Relaxed structures: Fddd Ag2SeO4(001) on P63/mmc LiO(0001)

1 cell of Ag2SeO4(001) on 4 of LiO(0001), with [110] along [11-20]; the film is strained by +4.1% and +3.4% in the plane and −3.3% along its normal. The learned potential PET-MAD placed the film on the substrate, for up to three pairs of terminations. DFT then relaxed up to 6 Å on each side of the interface, with the rest of the substrate held and the rest of the film rigid, and the same atoms of each slab alone.

The interface (14 Ag, 40 Li, 68 O and 7 Se atoms), relaxed in r2SCAN+rVV10:
129
Lattice="-6.2009 0 0 3.1004 -5.3701 0 0 0 53.76" pbc="T T F"
Li 1.52 -2.706 6.625
Li -0.031 -0.021 6.625
O -3.142 -3.608 7.2
O -4.692 -0.923 7.2
O 0.068 -3.545 7.356
O -1.482 -0.86 7.356
Li -1.456 -4.419 7.886
Li -3.006 -1.733 7.886
Li 1.468 -4.525 8.107
Li -0.083 -1.84 8.107
O -3.126 -3.594 8.726
O -4.676 -0.909 8.726
O 0.017 -3.571 8.881
O -1.533 -0.886 8.881
Li -3.091 -5.366 9.899
Li -4.641 -2.681 9.899
Li -1.563 -2.692 9.915
Li -3.114 -0.007 9.915
O -1.55 -4.475 11.02
O 1.55 -4.475 11.02
O -3.101 -1.79 11.02
O 0 -1.79 11.02
Li -3.101 -3.58 11.79
Li 0 -3.58 11.79
Li -4.651 -0.895 11.79
Li -1.55 -0.895 11.79
O -1.55 -4.475 12.559
O 1.55 -4.475 12.559
O -3.101 -1.79 12.559
O 0 -1.79 12.559
Li -1.55 -2.685 13.68
Li 1.55 -2.685 13.68
Li -3.1 0 13.68
Li 0 0 13.68
O -3.101 -3.58 14.801
O 0 -3.58 14.801
O -4.651 -0.895 14.801
O -1.55 -0.895 14.801
Li -1.55 -4.475 15.571
Li 1.55 -4.475 15.571
Li -3.101 -1.79 15.571
Li 0 -1.79 15.571
O -3.101 -3.58 16.34
O 0 -3.58 16.34
O -4.651 -0.895 16.34
O -1.55 -0.895 16.34
Li -1.55 -2.685 17.461
Li 1.55 -2.685 17.461
Li -3.1 0 17.461
Li 0 0 17.461
O -1.55 -4.475 18.582
O 1.55 -4.475 18.582
O -3.101 -1.79 18.582
O 0 -1.79 18.582
Li -3.101 -3.58 19.352
Li 0 -3.58 19.352
Li -4.651 -0.895 19.352
Li -1.55 -0.895 19.352
O -1.549 -4.475 20.106
O 1.548 -4.476 20.109
O -3.1 -1.79 20.105
O -0.001 -1.792 20.11
Li 1.53 -2.698 21.245
Li -0.025 -0.015 21.248
Li 0.017 -5.362 21.264
Li -1.532 -2.674 21.264
O -3.088 -3.577 22.287
O -4.641 -0.886 22.308
O -0.012 -3.585 22.442
O -1.565 -0.904 22.387
Li -1.613 -4.513 23.089
Li -3.163 -1.826 23.069
Li 1.627 -4.428 23.291
Li 0.085 -1.746 23.306
O -3.046 -3.543 23.796
O -4.582 -0.862 23.821
O -1.596 -0.927 23.9
O -0.055 -3.61 23.962
Li -1.606 -2.699 24.645
Li -3.112 -0.029 24.651
O -1.826 -2.69 26.523
O -3.051 -0.129 26.536
Ag -2.284 -5.155 27.339
Ag 0.51 -3.028 27.35
Se -2.436 -1.413 27.411
O -3.713 -1.98 28.303
O -1.152 -0.853 28.3
O -2.155 -4.591 29.612
O 0.394 -3.62 29.612
Se -0.88 -4.107 30.555
Ag -3.792 -2.411 30.566
Ag -1.066 -0.435 30.566
O -0.322 -5.365 31.493
O -1.437 -2.849 31.495
O 2.779 -5.365 32.684
O -4.538 -2.848 32.682
Se 2.219 -4.106 33.629
Ag -0.692 -2.405 33.639
Ag -4.172 -0.446 33.637
O 0.935 -4.598 34.565
O -2.7 -3.612 34.566
O -0.614 -1.912 35.86
O -4.248 -0.927 35.861
Ag 0.858 -5.09 36.784
Ag -2.622 -3.13 36.79
Se 0.669 -1.421 36.798
O 1.228 -2.68 37.743
O -6.088 -0.163 37.745
O -1.871 -2.68 38.933
O -2.988 -0.163 38.931
Ag -2.242 -5.09 39.889
Ag 0.479 -3.131 39.886
Se -2.431 -1.421 39.878
O -3.716 -1.913 40.814
O -1.15 -0.927 40.816
O -2.165 -4.597 42.109
O 0.402 -3.612 42.111
Se -0.88 -4.107 43.036
Ag -3.812 -2.457 43.068
Ag -1.045 -0.397 43.075
O -1.415 -2.836 43.964
O -3.444 -0.009 43.96
O -4.346 -2.754 45.321
O -0.519 -0.111 45.332
Se 2.208 -4.116 46.243
Ag -0.715 -2.549 46.183
Ag -4.178 -0.343 46.169
O 0.825 -4.401 47.108
O -2.627 -3.826 47.134

The strained slab of Fddd Ag2SeO4(001) alone (14 Ag, 28 O and 7 Se atoms), relaxed in r2SCAN+rVV10:
49
Lattice="-6.2009 0 0 3.1004 -5.3701 0 0 0 34.56" pbc="T T F"
O -1.839 -2.687 6.942
O -3.04 -0.149 6.947
Se -2.438 -1.419 7.822
Ag -2.166 -5.08 7.871
Ag 0.391 -3.104 7.872
O -3.719 -1.976 8.742
O -1.154 -0.867 8.74
O -2.167 -4.601 10.138
O 0.396 -3.628 10.13
Ag -3.785 -2.401 11.012
Ag -1.081 -0.463 11.015
Se -0.882 -4.114 11.06
O -1.437 -2.855 11.989
O -3.422 -0.002 11.988
O -4.538 -2.855 13.176
O -0.321 -0.001 13.178
Se 2.22 -4.113 14.123
Ag -0.691 -2.411 14.133
Ag -4.172 -0.452 14.131
O 0.935 -4.605 15.059
O -2.699 -3.618 15.061
O -0.614 -1.919 16.354
O -4.248 -0.934 16.355
Ag 0.859 -5.096 17.279
Ag -2.622 -3.136 17.284
Se 0.67 -1.428 17.292
O 1.229 -2.687 18.237
O -6.088 -0.17 18.239
O -1.871 -2.686 19.427
O -2.988 -0.17 19.425
Ag -2.241 -5.096 20.383
Ag 0.479 -3.137 20.381
Se -2.431 -1.428 20.372
O -3.715 -1.92 21.308
O -1.149 -0.933 21.31
O -2.164 -4.604 22.603
O 0.402 -3.619 22.605
Se -0.88 -4.114 23.531
Ag -3.812 -2.464 23.562
Ag -1.045 -0.404 23.569
O -1.414 -2.843 24.458
O -3.444 -0.016 24.454
O -4.345 -2.761 25.815
O -0.519 -0.117 25.827
Se 2.209 -4.122 26.737
Ag -0.714 -2.556 26.677
Ag -4.178 -0.35 26.664
O 0.825 -4.408 27.602
O -2.627 -3.833 27.628
